Relaxed structures from a DFT study of the reaction O-H* + SiMe3(NMe2) → O-SiMe3* + HNMe2 (first ligand exchange) on Ge(100)-(2×1), with one OH and one H on each dimer, and every OH on the same side of the row

They can include metastable forms and reference structures, such as a clean host or a free molecule. Learned potentials proposed many of the starting structures, and made any amorphous part.

A slab (Ge56H24O4), relaxed in r2SCAN+rVV10 with the first 32 atoms held:
84
Lattice="11.3135 0 0 0 11.3135 0 0 0 30" pbc="T T F"
H 3.679 0.85 6.012
H 9.329 0.845 6
H 4.81 1.982 6.005
H 10.466 1.981 6.005
H 0.845 3.673 6
H 6.507 3.678 6.012
H 1.98 4.81 6.005
H 7.639 4.811 6.005
H 3.673 6.502 6
H 9.335 6.507 6.012
H 4.809 7.637 6.005
H 10.467 7.639 6.005
H 0.85 9.335 6.012
H 6.502 9.33 6
H 1.982 10.467 6.005
H 7.637 10.466 6.005
Ge 2.828 0 6.94
Ge 8.485 0 6.94
Ge 0 2.828 6.94
Ge 5.657 2.828 6.94
Ge 2.828 5.657 6.94
Ge 8.485 5.657 6.94
Ge 0 8.485 6.94
Ge 5.657 8.485 6.94
Ge 1.414 1.414 8.354
Ge 7.071 1.414 8.354
Ge 4.243 4.243 8.354
Ge 9.899 4.243 8.354
Ge 1.414 7.071 8.354
Ge 7.071 7.071 8.354
Ge 4.243 9.899 8.354
Ge 9.899 9.899 8.354
Ge 11.293 0.021 9.76
Ge 8.507 2.809 9.758
Ge 2.807 2.851 9.761
Ge 0.018 5.636 9.759
Ge 5.636 5.678 9.759
Ge 2.849 8.465 9.759
Ge 8.465 8.506 9.76
Ge 5.675 11.293 9.759
Ge 4.243 1.416 11.092
Ge 7.076 4.246 11.091
Ge 9.899 7.072 11.091
Ge 1.417 9.902 11.092
Ge 9.898 1.415 11.248
Ge 1.41 4.24 11.248
Ge 4.243 7.072 11.248
Ge 7.067 9.896 11.247
Ge 5.671 2.822 12.454
Ge 8.494 5.654 12.466
Ge 0.013 8.476 12.455
Ge 2.836 11.312 12.464
Ge 8.481 -0.001 12.7
Ge 11.309 2.828 12.708
Ge 2.825 5.657 12.7
Ge 5.654 8.484 12.707
Ge 1.484 1.343 14.011
Ge 7.002 1.483 14.014
Ge 4.317 4.168 13.987
Ge 9.826 4.312 14.019
Ge 7.142 7 14.01
Ge 1.344 7.139 14.015
Ge 9.976 9.824 13.987
Ge 4.172 9.969 14.017
Ge 3.38 2.299 15.242
Ge 6.194 5.116 15.244
Ge 9.036 7.956 15.242
Ge 0.538 10.772 15.245
Ge 5.146 0.51 15.277
Ge 7.971 3.337 15.279
Ge 10.802 6.166 15.277
Ge 2.317 8.994 15.277
H 5.508 0.154 16.727
H 8.33 2.976 16.728
H 11.163 5.814 16.729
H 2.676 8.637 16.727
O 0.131 0.02 16.905
O 3.022 2.916 16.896
O 5.787 5.683 16.903
O 8.675 8.575 16.894
H 5.158 5.088 17.327
H 10.801 10.749 17.323
H 2.445 2.317 17.384
H 8.1 7.974 17.382

A slab (C5Ge56H39NO4Si), relaxed in r2SCAN+rVV10 with the first 32 atoms held:
106
Lattice="11.3135 0 0 0 11.3135 0 0 0 30" pbc="T T F"
H 3.679 0.85 6.012
H 9.329 0.845 6
H 4.81 1.982 6.005
H 10.466 1.981 6.005
H 0.845 3.673 6
H 6.507 3.678 6.011
H 1.98 4.81 6.005
H 7.639 4.811 6.005
H 3.673 6.502 6
H 9.335 6.507 6.012
H 4.809 7.637 6.005
H 10.467 7.639 6.005
H 0.85 9.335 6.012
H 6.502 9.33 6
H 1.982 10.467 6.005
H 7.637 10.466 6.005
Ge 2.828 0 6.94
Ge 8.485 0 6.94
Ge 0 2.828 6.94
Ge 5.657 2.828 6.94
Ge 2.828 5.657 6.94
Ge 8.485 5.657 6.94
Ge 0 8.485 6.94
Ge 5.657 8.485 6.94
Ge 1.414 1.414 8.354
Ge 7.071 1.414 8.354
Ge 4.243 4.243 8.354
Ge 9.899 4.243 8.354
Ge 1.414 7.071 8.354
Ge 7.071 7.071 8.354
Ge 4.243 9.899 8.354
Ge 9.899 9.899 8.354
Ge 11.289 0.019 9.763
Ge 8.497 2.797 9.759
Ge 2.81 2.853 9.761
Ge 0.026 5.65 9.76
Ge 5.633 5.675 9.762
Ge 2.836 8.458 9.76
Ge 8.467 8.509 9.763
Ge 5.69 11.3 9.757
Ge 4.266 1.43 11.084
Ge 7.057 4.225 11.091
Ge 9.919 7.097 11.1
Ge 1.393 9.883 11.097
Ge 1.417 4.255 11.246
Ge 4.228 7.063 11.247
Ge 9.884 1.401 11.253
Ge 7.083 9.911 11.253
Ge 8.525 5.619 12.405
Ge 2.872 11.277 12.396
Ge 5.641 2.843 12.509
Ge 11.285 8.52 12.533
Ge 11.309 2.828 12.668
Ge 2.819 5.662 12.732
Ge 5.65 8.49 12.669
Ge 8.486 11.309 12.753
Ge 1.513 1.322 13.864
Ge 7.162 6.981 13.877
Ge 6.987 1.487 14.044
Ge 9.842 4.305 14.001
Ge 1.332 7.153 14.039
Ge 4.18 9.964 13.998
Ge 4.281 4.182 14.091
Ge 9.952 9.857 14.157
Ge 3.3 2.245 15.247
Ge 6.244 5.167 15.207
Ge 5.118 0.509 15.279
Ge 7.979 3.355 15.27
Ge 10.792 6.157 15.283
Ge 8.959 7.877 15.258
Ge 2.328 9.009 15.279
Ge 0.626 10.862 15.264
H 5.448 0.114 16.726
H 8.344 3.053 16.733
H 11.139 5.769 16.731
H 2.727 8.66 16.724
O 0.569 0.412 16.827
O 6.061 5.948 16.839
H 9.122 0.48 16.919
O 2.68 2.571 16.895
O 8.289 8.111 16.916
H 1.96 1.935 17.06
H 7.559 7.484 17.051
H 5.663 5.363 17.492
H 8.235 10.36 17.486
H 0.226 11.202 17.624
C 8.546 0.061 17.749
H 7.642 0.666 17.863
H 10 8.885 18.197
H 0.449 8.698 18.29
C 10.878 9.086 18.811
H 10.716 2.265 18.937
N 11.031 10.52 19.054
Si 9.54 0.121 19.321
H 1.766 10.352 19.476
C 10.03 1.881 19.697
H 9.141 2.516 19.684
H 10.774 8.52 19.747
C 0.863 10.783 19.921
H 1.024 0.542 20.027
H 8.258 9.669 20.501
H 10.499 1.996 20.676
C 8.562 10.693 20.731
H 0.741 10.344 20.921
H 7.652 11.27 20.92
H 9.138 10.673 21.659

A slab (C5Ge56H39NO4Si), relaxed in r2SCAN+rVV10 with the first 32 atoms held:
106
Lattice="11.3135 0 0 0 11.3135 0 0 0 30" pbc="T T F"
H 3.679 0.85 6.012
H 9.329 0.845 6
H 4.81 1.982 6.005
H 10.466 1.981 6.005
H 0.845 3.673 6
H 6.507 3.678 6.011
H 1.98 4.81 6.005
H 7.639 4.811 6.005
H 3.673 6.502 6
H 9.335 6.507 6.012
H 4.809 7.637 6.005
H 10.467 7.639 6.005
H 0.85 9.335 6.012
H 6.502 9.33 6
H 1.982 10.467 6.005
H 7.637 10.466 6.005
Ge 2.828 0 6.94
Ge 8.485 0 6.94
Ge 0 2.828 6.94
Ge 5.657 2.828 6.94
Ge 2.828 5.657 6.94
Ge 8.485 5.657 6.94
Ge 0 8.485 6.94
Ge 5.657 8.485 6.94
Ge 1.414 1.414 8.354
Ge 7.071 1.414 8.354
Ge 4.243 4.243 8.354
Ge 9.899 4.243 8.354
Ge 1.414 7.071 8.354
Ge 7.071 7.071 8.354
Ge 4.243 9.899 8.354
Ge 9.899 9.899 8.354
Ge 11.29 0.018 9.763
Ge 8.498 2.796 9.759
Ge 2.808 2.853 9.76
Ge 0.026 5.65 9.761
Ge 5.633 5.676 9.761
Ge 2.835 8.458 9.76
Ge 8.468 8.509 9.763
Ge 5.69 11.301 9.757
Ge 4.263 1.429 11.083
Ge 7.057 4.225 11.087
Ge 9.921 7.098 11.101
Ge 1.395 9.883 11.098
Ge 1.415 4.253 11.246
Ge 4.228 7.063 11.245
Ge 9.887 1.401 11.254
Ge 7.085 9.912 11.253
Ge 8.527 5.617 12.401
Ge 2.874 11.277 12.399
Ge 5.637 2.846 12.502
Ge 11.288 8.521 12.536
Ge 11.312 2.824 12.673
Ge 2.815 5.663 12.728
Ge 5.649 8.493 12.664
Ge 8.489 11.311 12.754
Ge 1.511 1.31 13.874
Ge 7.16 6.981 13.865
Ge 6.984 1.492 14.034
Ge 9.842 4.304 14.001
Ge 1.336 7.154 14.041
Ge 4.182 9.963 14
Ge 4.275 4.18 14.084
Ge 9.952 9.854 14.162
Ge 3.298 2.245 15.249
Ge 6.232 5.176 15.196
Ge 5.123 0.511 15.279
Ge 7.966 3.365 15.261
Ge 10.793 6.156 15.283
Ge 8.954 7.869 15.252
Ge 2.335 9.006 15.286
Ge 0.622 10.852 15.286
H 5.481 0.119 16.723
H 8.31 3.059 16.729
H 11.133 5.767 16.731
H 2.755 8.645 16.72
H 8.896 0.602 16.818
O 6.044 5.969 16.822
O 0.59 0.388 16.857
O 2.685 2.589 16.896
O 8.275 8.105 16.907
H 7.535 7.487 17.032
H 1.972 1.951 17.078
H 8.637 10.259 17.41
H 11.167 0.164 17.512
H 5.641 5.393 17.479
C 8.755 11.299 17.716
H 10.501 8.505 17.786
H 7.818 0.306 18.193
H 10.049 2.206 18.282
H 0.764 9.167 18.275
N 9.901 0.141 18.612
C 11.117 8.794 18.639
C 9.98 1.507 19.122
H 11.304 7.887 19.219
H 8.038 8.996 19.595
H 10.869 1.637 19.737
H 9.096 1.782 19.716
Si 10.255 10.084 19.671
C 8.676 9.393 20.388
H 0.987 11.141 20.606
H 8.11 10.152 20.933
C 0.085 10.682 21.019
H 8.888 8.575 21.081
H 0.403 9.83 21.626
H 10.923 0.089 21.687

A slab (C5Ge56H39NO4Si), relaxed in r2SCAN+rVV10 with the first 32 atoms held:
106
Lattice="11.3135 0 0 0 11.3135 0 0 0 30" pbc="T T F"
H 3.679 0.85 6.012
H 9.329 0.845 6
H 4.81 1.982 6.005
H 10.466 1.981 6.005
H 0.845 3.673 6
H 6.507 3.678 6.011
H 1.98 4.81 6.005
H 7.639 4.811 6.005
H 3.673 6.502 6
H 9.335 6.507 6.012
H 4.809 7.637 6.005
H 10.467 7.639 6.005
H 0.85 9.335 6.012
H 6.502 9.33 6
H 1.982 10.467 6.005
H 7.637 10.466 6.005
Ge 2.828 0 6.94
Ge 8.485 0 6.94
Ge 0 2.828 6.94
Ge 5.657 2.828 6.94
Ge 2.828 5.657 6.94
Ge 8.485 5.657 6.94
Ge 0 8.485 6.94
Ge 5.657 8.485 6.94
Ge 1.414 1.414 8.354
Ge 7.071 1.414 8.354
Ge 4.243 4.243 8.354
Ge 9.899 4.243 8.354
Ge 1.414 7.071 8.354
Ge 7.071 7.071 8.354
Ge 4.243 9.899 8.354
Ge 9.899 9.899 8.354
Ge 11.29 0.019 9.761
Ge 8.496 2.802 9.761
Ge 2.809 2.853 9.76
Ge 0.025 5.647 9.76
Ge 5.634 5.676 9.762
Ge 2.841 8.456 9.759
Ge 8.467 8.508 9.761
Ge 5.687 11.299 9.758
Ge 4.261 1.429 11.085
Ge 7.057 4.231 11.098
Ge 9.914 7.089 11.097
Ge 1.401 9.885 11.09
Ge 9.887 1.406 11.25
Ge 1.419 4.253 11.248
Ge 4.232 7.061 11.25
Ge 7.08 9.907 11.251
Ge 8.519 5.628 12.423
Ge 2.869 11.281 12.403
Ge 5.637 2.844 12.505
Ge 11.296 8.51 12.509
Ge 11.31 2.83 12.674
Ge 2.823 5.658 12.734
Ge 5.653 8.486 12.678
Ge 8.485 11.311 12.736
Ge 1.509 1.321 13.881
Ge 7.161 6.987 13.913
Ge 6.989 1.487 14.028
Ge 9.841 4.306 14.009
Ge 1.334 7.153 14.031
Ge 4.181 9.965 13.998
Ge 4.284 4.177 14.097
Ge 9.963 9.853 14.108
Ge 6.243 5.158 15.229
Ge 5.132 0.505 15.279
Ge 3.307 2.234 15.256
Ge 7.982 3.342 15.274
Ge 10.792 6.166 15.283
Ge 8.979 7.912 15.254
Ge 2.327 9.009 15.273
Ge 0.603 10.849 15.257
H 5.487 0.12 16.725
H 8.348 3.002 16.729
H 11.146 5.784 16.73
H 2.743 8.641 16.707
O 0.43 0.352 16.836
O 2.691 2.539 16.915
O 6.026 5.912 16.864
O 8.393 8.27 16.92
H 1.936 1.944 17.061
H 7.668 7.667 17.136
H 5.62 5.309 17.496
H 0.243 11.044 17.61
H 10.814 8.44 17.914
H 2.838 11.102 18.279
H 1.161 8.514 18.536
H 9.236 10.108 18.469
C 0.119 8.738 18.767
N 11.26 10.167 19.03
H 0.514 1.838 19.192
H 3.132 9.648 19.243
C 9.851 10.474 19.295
C 2.823 10.694 19.293
H 9.711 0.238 19.383
H 11.123 8.118 19.62
H 3.579 11.23 19.872
Si 1.148 10.926 20.08
C 0.723 1.426 20.182
H 9.489 9.995 20.216
H 1.567 1.982 20.598
H 11.171 1.616 20.82
H 1.374 9.087 21.743
C 1.121 10.15 21.782
H 0.138 10.243 22.249
H 1.845 10.634 22.442

A slab (C5Ge56H39NO4Si), relaxed in r2SCAN+rVV10 with the first 32 atoms held:
106
Lattice="11.3135 0 0 0 11.3135 0 0 0 30" pbc="T T F"
H 3.678 0.85 6.012
H 9.329 0.845 6
H 4.81 1.982 6.005
H 10.466 1.981 6.005
H 0.845 3.673 6
H 6.507 3.678 6.011
H 1.98 4.81 6.005
H 7.639 4.81 6.005
H 3.673 6.502 6
H 9.335 6.507 6.012
H 4.809 7.638 6.005
H 10.467 7.639 6.005
H 0.85 9.335 6.012
H 6.502 9.33 6
H 1.982 10.467 6.005
H 7.637 10.466 6.005
Ge 2.828 0 6.94
Ge 8.485 0 6.94
Ge 0 2.828 6.94
Ge 5.657 2.828 6.94
Ge 2.828 5.657 6.94
Ge 8.485 5.657 6.94
Ge 0 8.485 6.94
Ge 5.657 8.485 6.94
Ge 1.414 1.414 8.354
Ge 7.071 1.414 8.354
Ge 4.243 4.243 8.354
Ge 9.899 4.243 8.354
Ge 1.414 7.071 8.354
Ge 7.071 7.071 8.354
Ge 4.243 9.899 8.354
Ge 9.899 9.899 8.354
Ge 11.288 0.019 9.762
Ge 8.497 2.798 9.759
Ge 2.81 2.853 9.76
Ge 0.026 5.65 9.76
Ge 5.633 5.675 9.761
Ge 2.836 8.457 9.759
Ge 8.467 8.509 9.762
Ge 5.69 11.3 9.756
Ge 4.266 1.43 11.082
Ge 7.057 4.225 11.09
Ge 9.919 7.096 11.098
Ge 1.394 9.883 11.094
Ge 1.418 4.255 11.245
Ge 4.229 7.063 11.246
Ge 9.884 1.401 11.252
Ge 7.083 9.911 11.253
Ge 8.525 5.62 12.404
Ge 2.873 11.277 12.392
Ge 5.641 2.844 12.507
Ge 11.285 8.52 12.53
Ge 11.31 2.828 12.666
Ge 2.82 5.661 12.73
Ge 5.65 8.49 12.668
Ge 8.486 11.31 12.752
Ge 1.515 1.322 13.859
Ge 7.163 6.982 13.877
Ge 6.986 1.488 14.041
Ge 9.843 4.305 13.999
Ge 1.333 7.153 14.034
Ge 4.18 9.964 13.995
Ge 4.282 4.181 14.09
Ge 9.952 9.857 14.154
Ge 3.3 2.244 15.244
Ge 6.246 5.167 15.206
Ge 5.118 0.509 15.275
Ge 7.981 3.354 15.267
Ge 10.793 6.158 15.28
Ge 8.961 7.88 15.256
Ge 2.328 9.008 15.275
Ge 0.627 10.86 15.257
H 5.449 0.112 16.721
H 8.348 3.05 16.729
H 11.139 5.775 16.728
H 2.723 8.66 16.721
O 0.572 0.411 16.819
O 6.062 5.946 16.839
H 9.077 0.432 16.891
O 2.678 2.566 16.893
O 8.296 8.116 16.914
H 1.962 1.926 17.056
H 7.566 7.49 17.052
H 5.676 5.356 17.494
H 8.195 10.359 17.562
H 0.222 11.21 17.619
C 8.517 0.07 17.759
H 7.621 0.69 17.853
H 9.947 8.934 18.27
H 0.391 8.713 18.37
H 10.745 2.313 18.718
C 10.829 9.138 18.877
N 11.014 10.577 19.067
Si 9.549 0.227 19.3
C 10.083 1.999 19.53
H 9.205 2.65 19.507
H 1.742 10.371 19.5
H 10.714 8.609 19.834
C 0.852 10.846 19.924
H 1.042 0.604 19.982
H 10.594 2.176 20.478
H 8.273 9.898 20.657
C 8.593 10.934 20.788
H 7.695 0.223 20.945
H 0.717 10.456 20.943
H 9.189 10.989 21.702

A slab (Ge56H24O4), relaxed in r2SCAN+rVV10 with the first 32 atoms held:
84
Lattice="11.3135 0 0 0 11.3135 0 0 0 30" pbc="T T F"
H 3.678 0.85 6.012
H 9.329 0.845 6
H 4.81 1.982 6.005
H 10.466 1.981 6.005
H 0.845 3.673 6
H 6.507 3.678 6.011
H 1.98 4.81 6.005
H 7.639 4.81 6.005
H 3.673 6.502 6
H 9.335 6.507 6.012
H 4.809 7.638 6.005
H 10.467 7.639 6.005
H 0.85 9.335 6.012
H 6.502 9.33 6
H 1.982 10.467 6.005
H 7.637 10.466 6.005
Ge 2.828 0 6.94
Ge 8.485 0 6.94
Ge 0 2.828 6.94
Ge 5.657 2.828 6.94
Ge 2.828 5.657 6.94
Ge 8.485 5.657 6.94
Ge 0 8.485 6.94
Ge 5.657 8.485 6.94
Ge 1.414 1.414 8.354
Ge 7.071 1.414 8.354
Ge 4.243 4.243 8.354
Ge 9.899 4.243 8.354
Ge 1.414 7.071 8.354
Ge 7.071 7.071 8.354
Ge 4.243 9.899 8.354
Ge 9.899 9.899 8.354
Ge 11.292 0.02 9.76
Ge 8.502 2.807 9.759
Ge 2.808 2.85 9.76
Ge 0.022 5.639 9.759
Ge 5.635 5.678 9.761
Ge 2.846 8.463 9.76
Ge 8.464 8.507 9.76
Ge 5.679 11.296 9.759
Ge 4.249 1.422 11.091
Ge 7.069 4.241 11.091
Ge 9.906 7.078 11.091
Ge 1.412 9.898 11.091
Ge 9.894 1.411 11.248
Ge 1.415 4.244 11.249
Ge 4.238 7.067 11.249
Ge 7.071 9.9 11.249
Ge 8.503 5.644 12.444
Ge 2.847 11.302 12.444
Ge 5.658 2.833 12.472
Ge 0.002 8.489 12.472
Ge 8.481 0 12.711
Ge 11.31 2.828 12.695
Ge 2.825 5.656 12.713
Ge 5.653 8.485 12.696
Ge 1.494 1.338 13.967
Ge 6.996 1.485 14.016
Ge 4.31 4.175 14.03
Ge 9.832 4.311 14.009
Ge 7.152 6.994 13.968
Ge 1.339 7.142 14.018
Ge 9.966 9.831 14.027
Ge 4.174 9.968 14.011
Ge 3.356 2.278 15.248
Ge 6.22 5.135 15.24
Ge 9.014 7.937 15.248
Ge 0.561 10.794 15.238
Ge 5.143 0.507 15.276
Ge 7.979 3.336 15.273
Ge 10.798 6.164 15.276
Ge 2.319 8.997 15.273
H 5.51 0.135 16.721
H 8.354 2.972 16.718
H 11.164 5.793 16.721
H 2.683 8.645 16.724
O 0.242 0.139 16.885
O 2.908 2.806 16.907
O 5.898 5.795 16.887
O 8.567 8.462 16.908
H 2.249 2.213 17.287
H 7.904 7.871 17.285
H 5.354 5.2 17.414
H 11.032 10.846 17.421

A slab (C3Ge56H32O4Si), relaxed in r2SCAN+rVV10 with the first 32 atoms held:
96
Lattice="11.3135 0 0 0 11.3135 0 0 0 30" pbc="T T F"
H 3.679 0.85 6.012
H 9.329 0.845 6
H 4.81 1.982 6.005
H 10.466 1.981 6.005
H 0.845 3.673 6
H 6.507 3.678 6.012
H 1.98 4.81 6.005
H 7.639 4.811 6.005
H 3.673 6.502 6
H 9.335 6.507 6.012
H 4.809 7.637 6.005
H 10.467 7.639 6.005
H 0.85 9.335 6.012
H 6.502 9.33 6
H 1.982 10.467 6.005
H 7.637 10.466 6.005
Ge 2.828 0 6.94
Ge 8.485 0 6.94
Ge 0 2.828 6.94
Ge 5.657 2.828 6.94
Ge 2.828 5.657 6.94
Ge 8.485 5.657 6.94
Ge 0 8.485 6.94
Ge 5.657 8.485 6.94
Ge 1.414 1.414 8.354
Ge 7.071 1.414 8.354
Ge 4.243 4.243 8.354
Ge 9.899 4.243 8.354
Ge 1.414 7.071 8.354
Ge 7.071 7.071 8.354
Ge 4.243 9.899 8.354
Ge 9.899 9.899 8.354
Ge 11.293 0.018 9.763
Ge 2.807 2.849 9.76
Ge 8.507 2.797 9.759
Ge 0.025 5.64 9.758
Ge 5.634 5.677 9.758
Ge 2.837 8.468 9.764
Ge 8.466 8.509 9.759
Ge 5.679 11.301 9.762
Ge 4.242 1.421 11.097
Ge 7.069 4.233 11.079
Ge 9.915 7.085 11.087
Ge 1.402 9.898 11.11
Ge 1.411 4.238 11.248
Ge 4.233 7.068 11.242
Ge 7.082 9.913 11.248
Ge 9.897 1.402 11.258
Ge 8.517 5.631 12.414
Ge 5.654 2.839 12.47
Ge 11.296 8.497 12.502
Ge 2.84 11.305 12.461
Ge 0.001 2.818 12.705
Ge 2.818 5.655 12.704
Ge 5.655 8.495 12.669
Ge 8.493 11.309 12.74
Ge 7.162 6.998 13.899
Ge 1.487 1.33 14.004
Ge 6.994 1.497 14.017
Ge 4.301 4.185 14.026
Ge 9.833 4.31 14.004
Ge 1.337 7.133 14.016
Ge 4.188 9.964 14.005
Ge 9.958 9.825 14.103
Ge 3.375 2.28 15.247
Ge 6.217 5.178 15.193
Ge 5.151 0.505 15.274
Ge 7.949 3.377 15.253
Ge 10.801 6.154 15.279
Ge 8.983 7.885 15.262
Ge 2.355 8.964 15.268
Ge 0.605 10.746 15.293
H 8.782 0.528 16.25
H 5.51 0.138 16.722
H 8.274 3.074 16.721
H 11.16 5.771 16.723
H 2.724 8.608 16.715
O 5.978 5.911 16.831
O 2.985 2.815 16.921
H 11.009 2.823 16.895
O 8.396 8.192 16.932
O 0.428 11.164 17.015
H 7.66 7.595 17.128
C 8.893 0.219 17.294
H 2.397 2.179 17.345
H 5.501 5.329 17.433
H 8.674 10.463 17.354
Si 10.596 0.598 17.946
H 8.127 0.75 17.866
C 10.927 2.439 17.918
H 0.539 2.696 18.44
H 10.123 2.994 18.408
H 10.569 10.18 19.701
C 10.792 11.248 19.672
H 0.499 0.076 20.035
H 10.117 0.437 20.369

A slab (C3Ge56H32O4Si), relaxed in r2SCAN+rVV10 with the first 32 atoms held:
96
Lattice="11.3135 0 0 0 11.3135 0 0 0 30" pbc="T T F"
H 3.679 0.85 6.012
H 9.329 0.845 6
H 4.81 1.982 6.005
H 10.466 1.981 6.005
H 0.845 3.673 6
H 6.507 3.678 6.012
H 1.98 4.81 6.005
H 7.639 4.811 6.005
H 3.673 6.502 6
H 9.335 6.507 6.012
H 4.809 7.637 6.005
H 10.467 7.639 6.005
H 0.85 9.335 6.012
H 6.502 9.33 6
H 1.982 10.467 6.005
H 7.637 10.466 6.005
Ge 2.828 0 6.94
Ge 8.485 0 6.94
Ge 0 2.828 6.94
Ge 5.657 2.828 6.94
Ge 2.828 5.657 6.94
Ge 8.485 5.657 6.94
Ge 0 8.485 6.94
Ge 5.657 8.485 6.94
Ge 1.414 1.414 8.354
Ge 7.071 1.414 8.354
Ge 4.243 4.243 8.354
Ge 9.899 4.243 8.354
Ge 1.414 7.071 8.354
Ge 7.071 7.071 8.354
Ge 4.243 9.899 8.354
Ge 9.899 9.899 8.354
Ge 11.295 0.023 9.761
Ge 2.803 2.849 9.761
Ge 8.514 2.816 9.759
Ge 0.01 5.631 9.759
Ge 5.638 5.68 9.761
Ge 2.855 8.473 9.76
Ge 8.462 8.504 9.762
Ge 5.67 11.285 9.758
Ge 4.23 1.402 11.088
Ge 7.09 4.259 11.091
Ge 9.884 7.056 11.095
Ge 1.426 9.913 11.094
Ge 9.909 1.425 11.25
Ge 1.4 4.235 11.248
Ge 4.249 7.079 11.25
Ge 7.062 9.892 11.249
Ge 5.691 2.798 12.408
Ge 0.03 8.452 12.418
Ge 2.814 0.02 12.502
Ge 8.469 5.674 12.511
Ge 8.486 0.003 12.676
Ge 11.308 2.834 12.738
Ge 2.819 5.658 12.674
Ge 5.659 8.483 12.732
Ge 4.341 4.165 13.891
Ge 9.979 9.801 13.906
Ge 7.014 1.483 13.995
Ge 9.818 4.322 14.045
Ge 1.343 7.126 14.007
Ge 4.164 9.973 14.023
Ge 1.475 1.364 14.094
Ge 7.127 7.016 14.1
Ge 3.451 2.338 15.223
Ge 0.496 10.712 15.226
Ge 5.169 0.506 15.265
Ge 7.943 3.345 15.276
Ge 6.135 5.09 15.26
Ge 10.801 6.182 15.294
Ge 9.055 7.997 15.268
Ge 2.314 8.978 15.271
H 5.538 0.169 16.719
H 8.262 2.953 16.728
H 11.195 5.823 16.735
H 2.662 8.609 16.721
H 0.586 2.677 16.823
O 3.294 3.12 16.853
O 5.526 5.427 16.908
O 8.694 8.618 16.91
O 11.124 10.931 16.877
H 4.817 4.798 17.112
H 9.327 9.319 17.123
H 2.754 0.332 17.505
H 3.029 2.497 17.538
H 10.315 2.56 17.59
C 0.066 2.362 17.732
Si 0.339 0.56 18.131
C 2.161 0.227 18.42
H 0.416 3.01 18.541
H 2.318 10.518 18.772
H 2.584 0.896 19.176
H 9.589 0.234 19.444
C 10.654 0.061 19.616
H 10.788 10.315 19.844
H 10.943 0.633 20.501

A slab (C3Ge56H32O4Si), relaxed in r2SCAN+rVV10 with the first 32 atoms held:
96
Lattice="11.3135 0 0 0 11.3135 0 0 0 30" pbc="T T F"
H 3.679 0.85 6.012
H 9.329 0.845 6
H 4.81 1.982 6.005
H 10.466 1.981 6.005
H 0.845 3.673 6
H 6.507 3.678 6.012
H 1.98 4.81 6.005
H 7.639 4.811 6.005
H 3.673 6.502 6
H 9.335 6.507 6.012
H 4.809 7.637 6.005
H 10.467 7.639 6.005
H 0.85 9.335 6.012
H 6.502 9.33 6
H 1.982 10.467 6.005
H 7.637 10.466 6.005
Ge 2.828 0 6.94
Ge 8.485 0 6.94
Ge 0 2.828 6.94
Ge 5.657 2.828 6.94
Ge 2.828 5.657 6.94
Ge 8.485 5.657 6.94
Ge 0 8.485 6.94
Ge 5.657 8.485 6.94
Ge 1.414 1.414 8.354
Ge 7.071 1.414 8.354
Ge 4.243 4.243 8.354
Ge 9.899 4.243 8.354
Ge 1.414 7.071 8.354
Ge 7.071 7.071 8.354
Ge 4.243 9.899 8.354
Ge 9.899 9.899 8.354
Ge 11.29 0.02 9.763
Ge 8.5 2.799 9.759
Ge 2.808 2.852 9.761
Ge 0.027 5.644 9.761
Ge 5.633 5.676 9.761
Ge 2.838 8.461 9.76
Ge 8.467 8.508 9.761
Ge 5.685 11.3 9.76
Ge 4.256 1.429 11.09
Ge 7.062 4.229 11.087
Ge 9.916 7.088 11.095
Ge 1.4 9.889 11.098
Ge 4.228 7.065 11.248
Ge 7.081 9.908 11.25
Ge 9.89 1.407 11.254
Ge 1.417 4.248 11.251
Ge 8.521 5.623 12.413
Ge 2.858 11.289 12.421
Ge 5.646 2.844 12.494
Ge 11.295 8.507 12.513
Ge 11.31 2.829 12.688
Ge 2.819 5.66 12.73
Ge 5.653 8.488 12.672
Ge 8.487 11.312 12.739
Ge 1.502 1.323 13.922
Ge 7.161 6.981 13.893
Ge 6.99 1.491 14.028
Ge 9.839 4.313 14.011
Ge 1.327 7.146 14.037
Ge 4.187 9.969 13.997
Ge 4.296 4.184 14.073
Ge 9.954 9.842 14.112
Ge 3.329 2.258 15.247
Ge 6.245 5.162 15.221
Ge 5.136 0.508 15.282
Ge 7.982 3.344 15.274
Ge 10.782 6.17 15.296
Ge 8.956 7.908 15.257
Ge 2.348 8.993 15.271
Ge 0.604 10.81 15.268
H 5.493 0.124 16.726
H 8.348 3.001 16.727
H 11.142 5.778 16.737
H 2.761 8.636 16.708
O 6.033 5.936 16.846
O 0.379 0.219 16.887
O 2.77 2.671 16.905
O 8.296 8.274 16.886
H 2.032 2.089 17.132
H 7.585 7.648 17.089
H 5.637 5.346 17.495
H 0.605 8.529 17.893
H 10.199 8.946 18.03
C 11.192 9.13 18.447
Si 0.315 10.94 18.438
H 2.767 10.653 18.669
H 9.347 0.463 18.86
H 2.284 0.944 19.221
C 1.994 11.204 19.212
C 10.326 0.625 19.316
H 10.55 1.693 19.262
H 11.186 8.752 19.473
H 2.006 10.852 20.246
H 10.254 0.352 20.371
